Relaxed structures: amorphous Si oxynitride with 32% N

A learned potential made each cell by melting and quenching, and DFT then relaxed it at 0 K.

A cell of the glass, with its volume free (N20O42Si36), relaxed in r2SCAN+rVV10:
98
Lattice="10.7706 0 0 0 10.7706 0 0 0 10.7706" pbc="T T T"
O 8.071 0.249 0.027
Si 3.372 6.189 0.017
N 1.114 2.621 0.477
O 5.261 4.36 0.584
N 7.038 6.251 0.651
O 1.031 8.664 0.656
O 3.715 2.384 0.868
O 9.314 2.396 0.881
Si 2.489 3.472 0.925
Si 5.282 2.784 0.965
Si 6.971 7.956 1.05
Si 0.989 10.211 1.229
O 5.661 0.171 1.27
Si 8.913 0.894 1.315
O 3.608 6.615 1.537
O 8.377 8.619 1.527
N 10.196 10.586 1.821
O 2.277 10.64 2.146
O 2.766 4.299 2.357
Si 6.672 6.038 2.378
O 6.301 7.637 2.538
N 5.818 2.422 2.568
N 7.896 0.32 2.729
Si 8.968 9.66 2.661
Si 6.144 0.71 2.75
Si 3.726 5.56 2.782
O 8.134 5.613 2.925
N 5.388 5.136 3.017
O 3.25 8.729 3.517
Si 3.206 10.337 3.459
N 4.873 0.087 3.831
Si 5.67 3.624 3.78
O 9.541 8.834 3.982
O 3.307 6.323 4.133
O 9.789 3.951 4.318
Si 8.443 4.809 4.282
O 7.175 3.787 4.399
O 2.348 0.058 4.725
O 4.384 3.579 4.827
Si 3.6 7.78 4.765
N 0.256 1.712 5.164
O 6.319 1.644 5.26
O 5.09 7.935 5.321
O 8.5 5.94 5.432
Si 5.33 0.31 5.491
Si 10.011 8.367 5.473
Si 10.12 2.973 5.639
O 2.023 4.877 5.59
Si 1.089 0.456 5.67
Si 3.418 4.15 6.023
O 0.368 9.558 6.012
N 0.329 7.127 6.106
O 2.712 8.211 6.061
O 8.698 2.409 6.186
Si 7.14 2.527 6.377
Si 0.827 5.467 6.519
O 8.739 8.256 6.469
N 6.276 9.987 6.51
O 6.737 4.096 6.704
Si 8.21 6.741 6.811
Si 5.628 8.348 6.832
N 4.388 0.767 6.881
O 2.871 2.958 6.935
N 10.466 4.223 6.868
Si 1.349 8.345 6.861
O 4.344 5.135 6.972
O 1.733 0.51 7.157
N 6.565 6.815 7.16
Si 5.892 5.272 7.401
Si 2.997 1.46 7.509
Si 5.8 0.354 7.814
N 6.728 1.832 7.899
O 1.581 5.788 7.954
O 8.93 6.023 8.078
N 4.616 8.412 8.106
Si 9.614 4.556 8.372
O 1.35 8.71 8.446
O 6.267 4.615 9.005
O 2.821 1.634 9.119
O 0.005 1.855 9.237
Si 7.114 2.885 9.183
N 8.69 3.422 9.252
N 5.595 10.613 9.384
Si 1.418 5.349 9.505
Si 4.892 9.044 9.569
N 10.702 4.649 9.735
O 4.718 6.399 9.927
Si 1.432 1.529 9.964
Si 1.899 8.657 10.015
O 2.042 6.928 10.077
Si 10.215 3.008 10.348
Si 5.955 5.469 10.429
O 3.436 9.034 10.364
N 6.351 2.221 10.546
N 2.652 4.69 10.474
O 1.357 10.743 10.467
Si 6.465 0.504 10.653
O 6.05 8.614 10.714

A cell of the glass, with its volume free (N20O42Si36), relaxed in r2SCAN+rVV10:
98
Lattice="10.8002 0 0 0 10.8002 0 0 0 10.8002" pbc="T T T"
Si 4.84 10.183 0.044
N 4.758 8.519 0.334
O 3.168 10.639 0.31
O 9.933 6.499 0.502
Si 10.164 0.884 0.615
N 6.073 0.322 0.725
N 8.533 0.29 0.749
O 2.065 7.289 0.668
Si 0.397 7.543 0.656
Si 3.352 3.497 0.888
N 5.151 3.825 0.905
Si 6.897 3.753 0.993
O 7.596 5.215 0.999
Si 6.183 7.743 1.018
O 10.009 2.39 1.186
O 0.719 0.26 1.349
Si 4.594 5.418 1.27
O 2.728 2.117 1.374
Si 2.28 0.593 1.569
Si 7.301 10.409 1.772
O 7.024 8.824 1.871
N 3.125 4.793 1.977
N 5.488 6.579 2.122
O 0.094 8.217 2.117
N 7.646 3.245 2.472
Si 9.316 2.816 2.586
O 2.855 0.191 3.016
O 10.512 3.748 3.194
O 1.109 6.124 3.248
O 7.269 -0.001 3.32
Si 2.451 5.264 3.477
Si 0.7 7.663 3.543
O 9.145 1.611 3.67
O 2.12 8.419 3.747
O 5.638 4.528 3.785
Si 5.268 6.105 3.762
Si 6.961 3.635 4.013
O 3.683 6.124 4.148
O 1.088 1.639 4.26
Si 7.833 1.007 4.449
Si 2.429 0.78 4.507
Si 0.5 3.166 4.505
N 6.487 2.123 4.686
N 1.999 4.105 4.684
O 4.518 8.997 4.731
O 6.085 6.879 4.887
O 10.619 7.836 4.864
O 7.933 4.361 5.047
Si 2.931 8.825 5.064
N 3.542 1.879 5.223
O 7.034 9.202 5.383
O 2.366 10.293 5.487
Si 5.734 8.305 5.57
Si 5.176 1.984 5.708
N 10.203 3.145 5.744
Si 2.984 3.385 5.864
N 8.407 0.589 5.989
O 4.738 3.639 6.264
Si 9.11 4.387 6.255
O 2.811 7.727 6.26
Si 10.121 7.418 6.418
Si 8.054 9.79 6.524
N 9.549 5.911 6.554
Si 9.538 1.868 6.736
O 9.182 8.717 6.802
O 5.433 0.961 6.913
O 5.176 8.044 7.097
N 10.764 0.918 7.203
O 2.322 3.599 7.345
Si 3.773 7.303 7.504
O 0.549 7.719 7.493
N 8.629 3.169 7.564
O 4.177 5.72 7.602
Si 5.045 4.385 7.802
O 7.002 9.728 7.788
Si 6.002 0.118 8.17
O 6.534 4.559 8.258
Si 0.703 0.702 8.586
O 4.429 3.21 8.73
Si 1.274 8.405 8.722
N 1.672 10.043 8.673
Si 2.804 3.097 8.853
Si 7.886 3.827 8.927
N 2.899 7.71 8.94
O 7.049 0.979 9.024
N 2.231 1.553 9.036
N 4.642 10.567 9.166
Si 2.982 0.086 9.257
O 8.647 5.177 9.466
O 10.492 0.891 9.862
O 0.312 8.353 10.058
O 2.576 3.873 10.27
N 7.524 2.904 10.44
Si 3.427 7.459 10.548
Si 7.337 1.195 10.582
O 4.287 6.083 10.611
O 7.298 7.317 10.667
Si 8.44 6.115 10.758

A cell of the glass, with its volume free (N20O44Si37), relaxed in r2SCAN+rVV10:
101
Lattice="11.1811 0 0 0 11.1811 0 0 0 11.1811" pbc="T T T"
O 1.561 8.38 0.109
Si 6.954 9.705 0.086
O 5.092 2.569 0.177
O 5.419 10.213 0.43
O 7.34 4.811 0.646
N 4.115 6.025 0.677
N 8.036 10.864 0.654
N 9.694 6.478 0.769
O 7.476 8.289 0.773
Si 10.008 10.857 0.785
Si 3.624 2.698 0.903
N 10.089 9.125 1.016
Si 8.034 1.324 1.053
N 3.203 1.049 1.175
O 0.728 2.702 1.219
Si 8.96 7.917 1.323
Si 0.608 9.041 1.279
Si 10.635 5.177 1.36
N 0.704 10.716 1.419
N 9.673 1.214 1.54
Si 4.467 11.025 1.483
N 9.639 3.942 1.986
Si 7.916 4.033 1.982
Si 2.133 0.026 2.14
Si 10.568 2.488 2.126
Si 4.279 5.126 2.05
O 3.34 10.032 2.148
O 0.807 5.535 2.197
N 7.299 2.428 2.269
N 3.794 3.608 2.284
O 5.45 0.541 2.564
O 0.972 8.171 2.616
O 8.735 7.673 2.93
O 7.513 5.071 3.17
Si 0.983 6.721 3.291
Si 6.262 1.649 3.409
N 4.882 5.919 3.432
O 11.098 2.383 3.638
O 1.891 0.248 3.78
Si 6.411 5.681 4.14
O 2.297 6.451 4.157
N 10.831 6.564 4.304
Si 9.355 7.335 4.334
O 7.108 0.699 4.446
O 5.358 2.605 4.368
Si 3.741 6.097 4.716
O 6.773 7.171 4.728
O 10.822 10.587 5.098
Si 1.146 0.106 5.186
Si 10.969 2.607 5.216
O 6.048 9.554 5.277
Si 5.043 3.678 5.544
O 3.716 4.646 5.478
O 6.281 4.747 5.467
N 8.997 8.518 5.491
O 11.106 4.166 5.627
O 8.866 6.107 5.621
O 4.284 7.374 5.605
O 9.507 2.155 5.714
Si 5.755 8.034 5.74
Si 6.842 10.909 5.708
O 0.914 1.596 5.836
Si 10.69 5.709 5.793
Si 9.727 9.904 6.075
O 1.867 10.306 6.312
N 8.426 10.918 6.509
Si 8.168 7.41 6.559
O 5.782 0.386 6.749
Si 8.866 1.365 6.965
O 5.014 2.915 6.958
N 0.031 6.517 7.076
N 6.573 7.713 7.184
O 7.547 2.193 7.371
O 10.786 9.31 7.409
Si 5.985 1.768 7.549
Si 1.21 9.905 7.741
Si 10.462 7.577 8.039
O 9.962 1.268 8.124
N 8.781 7.637 8.126
O 1.052 0.049 8.608
O 1.855 8.693 8.594
Si 7.195 7.881 8.824
O 5.707 1.555 9.109
Si 11.027 0.913 9.283
O 6.46 4.045 9.546
N 10.986 7.321 9.619
O 6.953 9.259 9.648
O 8.902 5.266 9.655
O 0.479 2.299 9.79
O 2.376 6.334 9.774
O 6.745 6.637 9.777
Si 1.454 7.688 9.847
Si 6.224 2.586 10.245
Si 7.365 5.205 10.233
Si 10.189 5.992 10.353
O 10.33 11.169 10.37
Si 3.053 5.338 10.844
O 7.665 2.157 10.857
Si 0.955 3.349 10.908
N 2.643 3.69 10.871
N 0.055 4.787 10.949

A cell of the glass, with its volume free (N20O42Si36), relaxed in r2SCAN+rVV10:
98
Lattice="10.5728 0 0 0 10.5728 0 0 0 10.5728" pbc="T T T"
Si 10.282 6.656 0.008
O 6.809 4.852 0.11
O 6.969 7.435 0.312
N 7.897 9.988 0.547
O 3.541 6.095 0.585
O 9.952 8.165 0.64
Si 10.086 3.43 0.738
Si 9.686 9.819 0.695
N 10.315 5.187 0.959
O 4.078 8.6 0.969
N 2.343 0.213 1.095
Si 5.118 2.16 1.175
Si 6.736 6.059 1.19
O 8.661 2.954 1.334
Si 2.223 3.536 1.26
N 5.216 0.434 1.488
N 0.838 2.503 1.494
O 3.65 2.781 1.499
Si 4.006 7.139 1.687
Si 3.778 10.009 1.719
Si 6.869 10.516 1.829
Si 1.159 0.916 2.248
O 6.238 2.685 2.2
N 10.214 10.546 2.198
N 5.499 6.639 2.291
O 1.916 4.663 2.421
Si 7.641 3.438 2.476
N 7.371 5.122 2.547
Si 0.385 5.251 2.531
O 2.806 7.124 2.756
O 0.23 6.739 3.074
N 7.529 10.426 3.296
N 3.495 9.572 3.362
O 9.923 4.454 3.479
Si 9.146 0.04 3.576
Si 6.074 5.64 3.571
N 1.855 0.975 3.898
O 8.185 2.743 3.853
O 4.898 4.565 3.926
Si 2.769 8.132 3.995
Si 3.292 0.177 4.587
Si 9.369 3.503 4.678
Si 0.261 6.819 4.706
O 1.282 8.108 4.74
O 4.734 0.921 4.895
N 9.85 0.338 4.984
O 6.748 6.062 4.978
O 3.867 7.526 5.062
Si 0.644 1.237 5.165
O 2.76 3.563 5.247
O 9.28 6.69 5.173
N 0.237 2.888 5.255
Si 4.276 4.095 5.331
O 1.03 5.548 5.382
Si 1.333 4.029 5.885
Si 8.084 5.782 5.869
N 3.003 9.797 6.031
O 5.226 3.039 6.093
N 8.549 4.106 6.096
Si 5.623 1.472 6.181
O 7.245 1.629 6.35
O 4.243 5.322 6.387
Si 3.562 8.22 6.482
O 1.485 1.119 6.581
Si 8.209 2.67 7.178
O 2.313 7.462 7.196
O 7.732 6.442 7.294
Si 2.086 10.399 7.339
O 5.201 0.598 7.489
O 1.271 4.043 7.527
O 10.183 7.348 7.531
O 4.754 8.508 7.532
O 9.482 1.733 7.699
Si 4.276 4.83 7.913
O 0.883 9.423 7.871
Si 1.047 7.808 8.12
O 3.617 3.355 8.186
Si 8.749 7.186 8.265
Si 4.707 9.913 8.407
O 5.752 4.771 8.459
O 7.562 3.106 8.601
Si 2.091 3.297 8.744
O 3.457 5.942 8.695
O 8.097 8.58 8.779
N 3.056 10.291 8.847
Si 10.339 1.598 9.086
N 1.493 1.764 9.079
Si 6.446 3.797 9.519
O 9.08 6.28 9.56
O 5.764 9.57 9.587
N 1.19 6.948 9.67
O 9.913 3.011 9.782
Si 1.843 0.346 10.002
Si 2.497 5.854 9.961
N -0.001 0.133 10.061
Si 7.133 8.847 10.057
O 5.574 2.61 10.245
N 2.078 4.2 10.225

A cell of the glass, with its volume free (N20O42Si36), relaxed in r2SCAN+rVV10:
98
Lattice="10.8257 0 0 0 10.8257 0 0 0 10.8257" pbc="T T T"
Si 5.199 8.443 0.007
O 1.444 1.944 0.146
O 7.291 5.783 0.168
O 1.242 7.037 0.177
N 9.552 7.341 0.357
Si 6.105 4.77 0.549
O 2.421 9.417 0.454
O 7.622 0.854 0.65
Si 8.829 10.619 0.571
O 10.253 0.473 0.842
N 6.752 3.198 0.799
Si 7.929 7.122 0.812
Si 1.937 3.241 0.96
O 3.487 3.154 1.445
Si 0.155 7.135 1.542
N 4.499 8.078 1.567
Si 7.469 2.012 1.768
N 5.058 5.325 1.826
O 10.822 5.54 1.917
Si 2.836 8.75 1.893
O 8.54 9.692 1.858
N 7.127 7.159 2.302
O 8.907 2.401 2.445
O 1.115 3.387 2.352
Si 5.434 6.872 2.542
N 1.57 7.772 2.541
Si 4.143 4.081 2.588
O 9.966 7.807 2.763
O 3.078 9.957 2.99
O 6.629 1.436 3.052
Si 0.488 4.651 3.189
Si 9.18 9.119 3.238
O 2.994 4.57 3.744
N 4.95 3.273 3.824
Si 9.042 2.766 4.033
Si 7.447 7.175 3.98
O 10.118 10.145 4.046
Si 6.304 2.442 4.304
N 10.168 3.962 4.272
N 5.749 6.81 4.339
Si 1.337 7.477 4.255
O 8.002 8.678 4.295
O 8.562 6.13 4.435
O 7.603 3.401 4.489
N 0.705 5.902 4.453
Si 2.884 9.815 4.603
O 2.762 8.178 4.833
O 9.211 1.432 4.963
Si 3.813 3.771 4.994
Si 9.93 5.484 5.062
O 1.539 10.491 5.236
O 0.286 8.194 5.347
O 4.039 10.675 5.338
Si 0.087 9.791 5.438
N 5.896 1.88 5.832
O 3.286 2.454 5.841
O 4.368 4.912 5.982
Si 5.254 6.278 5.952
Si 4.343 1.201 6.178
Si 9.129 0.877 6.473
O 9.518 5.538 6.625
N 10.105 10.342 6.873
O 7.676 0.349 6.962
N 6.671 6.169 7.067
N 4.46 7.37 7.053
O 9.445 2.203 7.349
Si 6.488 1.374 7.37
Si 8.24 5.654 7.633
N 4.932 0.769 7.755
Si 5.885 7.404 8.048
O 6.851 8.727 8.104
O 8.421 4.323 8.549
Si 3.462 7.372 8.474
Si 10.121 9.834 8.587
Si 8.753 2.765 8.696
O 8.495 6.81 8.746
O 10.54 8.278 8.686
O 2.511 8.686 8.713
N 7.104 2.176 8.789
O 2.536 6.093 8.81
O 10.807 5.698 9.275
Si 4.584 0.443 9.386
N 0.539 10.663 9.429
O 3.019 0.268 9.459
Si 9.899 7.026 9.526
N 4.88 7.388 9.516
Si 7.097 9.465 9.516
Si 2.048 9.863 9.746
N 8.681 10.074 9.695
O 9.827 2.278 9.837
O 5.456 4.31 9.922
Si 1.445 5.796 9.977
Si 6.08 2.782 10.062
N 5.53 10.004 10.078
O 4.879 1.756 10.259
Si 0.135 1.221 10.409
O 1.854 4.458 10.744
O 6.96 8.293 10.808

A cell of the glass, with its volume free (N20O42Si36), relaxed in r2SCAN+rVV10:
98
Lattice="10.8929 0 0 0 10.8929 0 0 0 10.8929" pbc="T T T"
Si 5.142 7.468 0.032
N 3.851 0.776 0.143
O 1.339 1.895 0.098
N 10.525 3.985 0.088
O 6.585 6.739 0.066
O 2.426 4.245 0.158
N 8.325 1.483 0.485
O 1.399 6.62 0.632
O 10.646 8.467 0.605
Si 2.721 5.727 0.734
Si 1.401 8.367 0.851
N 1.634 10.251 1.164
O 5.039 8.116 1.494
Si 7.734 0.577 1.644
Si 4.645 0.546 1.663
Si 10.077 4.218 1.708
N 6.272 10.655 1.822
N 8.493 3.634 2.2
O 5.719 4.233 2.263
O 3.092 5.514 2.279
O 10.078 5.763 2.258
O 2.006 8.236 2.43
O 10.786 2.936 2.517
Si 5.433 9.269 2.536
O 4.683 1.889 2.587
Si 2.323 9.832 2.663
N 4.007 10.206 2.689
Si 7.203 4.4 2.867
O 8.653 0.867 2.974
Si 9.329 2.375 3.043
Si 5.013 3.223 3.353
N 7.557 5.952 3.387
Si 9.292 6.205 3.627
O 6.232 8.469 3.727
Si 3.385 5.479 3.833
O 3.814 3.915 4.141
O 4.726 6.367 4.075
O 1.713 10.341 4.074
Si 6.258 6.887 4.166
O 6.511 3.201 4.269
O 9.394 7.69 4.276
O 9.186 2.855 4.583
O 10.187 5.269 4.666
O 2.04 5.872 4.661
O 10.673 0.864 5.021
Si 0.636 5.75 5.443
Si 0.88 10.618 5.415
Si 9.568 1.791 5.725
O 6.719 6.554 5.667
Si 9.872 8.116 5.81
O 10.764 9.429 5.787
Si 6.67 2.549 5.928
O 5.097 2.115 6.115
N 7.93 1.37 6.173
O 0.146 7.047 6.235
O 1.904 0.116 6.631
O 0.922 4.662 6.653
O 10.411 2.421 6.932
N 8.5 8.211 6.851
Si 7.002 7.305 7.036
N 3.676 4.489 7.093
N 6.533 3.684 7.219
Si 4.724 3.266 7.332
O 5.715 8.293 7.282
Si 8.044 0.642 7.746
Si 10.781 3.759 7.707
O 2.383 8.789 7.79
O 9.418 10.593 7.834
Si 2.296 4.775 7.891
Si 2.609 10.396 7.99
N 9.391 4.515 8.244
Si 8.494 9.288 8.207
N 7.035 10.265 8.241
Si 7.576 4.517 8.284
N 7.185 6.217 8.35
Si 5.52 9.483 8.399
N 4.302 10.691 8.356
O 2.188 6.267 8.518
O 8.315 1.854 8.729
O 4.184 2.445 8.656
N 1.215 3.693 8.775
Si 1.778 7.781 8.911
O 0.143 7.797 8.969
O 1.85 0.103 9.296
Si 4.61 1.132 9.507
N 8.52 8.462 9.672
Si 7.724 6.917 9.848
O 5.27 8.615 9.78
O 6.099 1.524 9.973
N 7.665 3.963 9.978
Si 9.305 4.636 9.997
Si 7.563 2.232 10.12
Si 9.999 7.73 10.227
O 2.292 8.455 10.302
Si 1.182 3.397 10.46
N 9.17 6.242 10.464
O 3.998 6.342 10.813
Si 2.104 0.463 10.885
